Relaxed structures: P4/nmm SrTiN2(001) on F-43m GaP(100)

2 cells of SrTiN2(001) on 2 of GaP(100), with [1-10] along [001]; the film is strained by −0.9% and −0.9% in the plane and +0.9% along its normal. The learned potential PET-MAD placed the film on the substrate, for up to three pairs of terminations. DFT then relaxed up to 6 Å on each side of the interface, with the rest of the substrate held and the rest of the film rigid, and the same atoms of each slab alone.

The interface (14 Ga, 24 N, 14 P, 12 Sr and 12 Ti atoms), relaxed in r2SCAN+rVV10:
76
Lattice="3.8427 3.8427 0 -3.8427 3.8427 0 0 0 53.76" pbc="T T F"
Ga 1.922 1.923 6.811
P -1.916 3.591 6.942
P 1.925 4.096 6.942
Ga -3.838 3.842 8.389
Ga 0.003 3.841 8.389
P 0.007 1.92 9.774
P -0.002 5.763 9.772
Ga -1.92 1.922 11.121
Ga -1.917 5.763 11.128
P -1.921 3.843 12.482
P 1.921 3.843 12.482
Ga 0 0 13.84
Ga 0 3.843 13.84
P 0 1.921 15.199
P 0 5.764 15.199
Ga -1.921 1.921 16.558
Ga 1.921 1.921 16.558
P -1.921 3.843 17.916
P 1.921 3.843 17.916
Ga 0 3.842 19.273
Ga 0 7.684 19.276
P 0 1.922 20.63
P 0 5.762 20.631
Ga -1.921 5.761 21.987
Ga 1.921 5.761 21.987
P -2.11 3.84 23.405
P 2.11 3.84 23.405
Ga 0 3.833 24.239
Sr -1.923 5.748 26.033
Sr 1.922 5.748 26.033
N 0 3.825 26.189
N 0 7.663 26.411
Ti 0 3.824 28.115
Ti 0 7.666 28.157
N 0 1.933 28.793
N -1.895 3.824 28.819
N 1.895 3.824 28.819
N 0 5.714 28.797
Ti -1.922 5.745 29.468
Ti 1.921 5.745 29.468
N -1.922 5.745 31.295
N 1.921 5.745 31.295
Sr 0 3.824 31.417
Sr 0 7.666 31.417
Sr -1.921 5.745 33.911
Sr 1.922 5.745 33.911
N 0 3.824 34.033
N 0 7.666 34.033
Ti 0 3.824 35.866
Ti 0 7.666 35.866
N 0 1.902 36.545
N -1.921 3.823 36.541
N 1.922 3.823 36.541
N 0 5.745 36.545
Ti -1.921 5.745 37.22
Ti 1.921 5.745 37.22
N -1.922 5.745 39.054
N 1.921 5.745 39.054
Sr 0 3.824 39.175
Sr 0 7.666 39.175
Sr -1.921 5.745 41.67
Sr 1.922 5.745 41.67
N 0 3.824 41.791
N 0 7.666 41.791
Ti 0.001 3.826 43.623
Ti 0.001 7.669 43.623
N 0 1.905 44.289
N -1.922 3.827 44.287
N 1.921 3.827 44.287
N 0 5.748 44.289
Ti -1.918 5.748 44.959
Ti 1.925 5.748 44.959
N -1.914 5.746 46.779
N 1.928 5.746 46.779
Sr 0.009 3.828 46.957
Sr 0.009 7.671 46.957

The strained slab of P4/nmm SrTiN2(001) alone (24 N, 12 Sr and 12 Ti atoms), relaxed in r2SCAN+rVV10:
48
Lattice="3.8427 3.8427 0 -3.8427 3.8427 0 0 0 34.56" pbc="T T F"
Sr -1.92 5.741 6.904
Sr 1.923 5.741 6.905
N 0.001 3.819 7.043
N 0 7.662 7.043
Ti 0.001 3.819 8.86
Ti 0.001 7.662 8.86
N 0.001 1.898 9.535
N -1.921 3.819 9.535
N 1.922 3.82 9.536
N 0.001 5.741 9.535
Ti -1.921 5.741 10.211
Ti 1.922 5.741 10.211
N -1.92 5.741 12.036
N 1.923 5.741 12.036
Sr 0.002 3.82 12.158
Sr 0.002 7.663 12.158
Sr -1.92 5.741 14.653
Sr 1.923 5.741 14.653
N 0.002 3.82 14.774
N 0.002 7.663 14.774
Ti 0.002 3.82 16.608
Ti 0.002 7.663 16.608
N 0.001 1.899 17.286
N -1.919 3.819 17.282
N 1.923 3.819 17.282
N 0.001 5.741 17.286
Ti -1.92 5.741 17.961
Ti 1.923 5.741 17.961
N -1.92 5.741 19.795
N 1.923 5.741 19.795
Sr 0.002 3.82 19.916
Sr 0.002 7.663 19.916
Sr -1.92 5.741 22.411
Sr 1.923 5.741 22.411
N 0.002 3.82 22.532
N 0.002 7.663 22.532
Ti 0.003 3.822 24.364
Ti 0.003 7.665 24.364
N 0.001 1.901 25.03
N -1.921 3.823 25.028
N 1.922 3.823 25.028
N 0.001 5.744 25.03
Ti -1.916 5.745 25.7
Ti 1.927 5.745 25.7
N -1.913 5.742 27.52
N 1.93 5.742 27.52
Sr 0.011 3.825 27.698
Sr 0.011 7.667 27.698

The interface (14 Ga, 24 N, 14 P, 12 Sr and 12 Ti atoms), relaxed in r2SCAN+rVV10:
76
Lattice="3.8427 3.8427 0 -3.8427 3.8427 0 0 0 56" pbc="T T F"
P -1.919 3.831 7.133
Ga -3.376 3.841 8.826
Ga -0.467 3.842 8.831
P 0.002 1.92 10.108
P 0 5.765 10.108
Ga 1.923 1.947 11.488
Ga 1.922 5.737 11.487
P -1.922 3.842 12.831
P 1.921 3.842 12.857
Ga 0 0 14.197
Ga 0 3.843 14.197
P 0 1.921 15.555
P 0 5.764 15.555
Ga -1.921 1.921 16.914
Ga 1.921 1.921 16.914
P -1.921 3.843 18.273
P 1.921 3.843 18.273
Ga 0 0 19.631
Ga 0 3.843 19.631
P -0.001 1.928 20.951
P -0.001 5.754 21.026
Ga -1.86 1.919 22.348
Ga 1.858 1.918 22.348
P -1.955 3.843 23.725
P 1.951 3.843 23.724
Ga -0.003 6.816 24.902
Ga -0.001 4.257 24.994
P 0.011 2.41 26.492
Sr -1.877 4.539 27.91
Sr 1.889 4.539 27.908
N 0.004 2.658 28.205
N 0.006 6.527 28.237
Ti 0.005 6.505 30.033
Ti 0.005 2.647 30.063
N 0.005 0.751 30.745
N -1.91 2.657 30.74
N 1.919 2.657 30.739
N 0.005 4.563 30.703
Ti -1.915 4.578 31.389
Ti 1.924 4.578 31.389
N -1.917 4.578 33.217
N 1.926 4.578 33.217
Sr 0.005 2.657 33.338
Sr 0.005 6.5 33.338
Sr -1.916 4.579 35.833
Sr 1.927 4.579 35.833
N 0.005 2.657 35.955
N 0.005 6.5 35.955
Ti 0.005 2.657 37.788
Ti 0.005 6.5 37.788
N 0.004 0.736 38.467
N -1.916 2.657 38.463
N 1.927 2.657 38.463
N 0.004 4.579 38.467
Ti -1.917 4.578 39.142
Ti 1.926 4.578 39.142
N -1.917 4.578 40.975
N 1.926 4.578 40.975
Sr 0.005 2.657 41.097
Sr 0.005 6.5 41.097
Sr -1.916 4.579 43.591
Sr 1.927 4.579 43.591
N 0.005 2.657 43.713
N 0.005 6.5 43.713
Ti 0.006 2.66 45.545
Ti 0.006 6.502 45.545
N 0.004 0.739 46.21
N -1.917 2.66 46.209
N 1.925 2.66 46.209
N 0.004 4.581 46.21
Ti -1.913 4.582 46.88
Ti 1.93 4.582 46.88
N -1.91 4.58 48.7
N 1.933 4.58 48.7
Sr 0.014 2.662 48.878
Sr 0.014 6.505 48.878
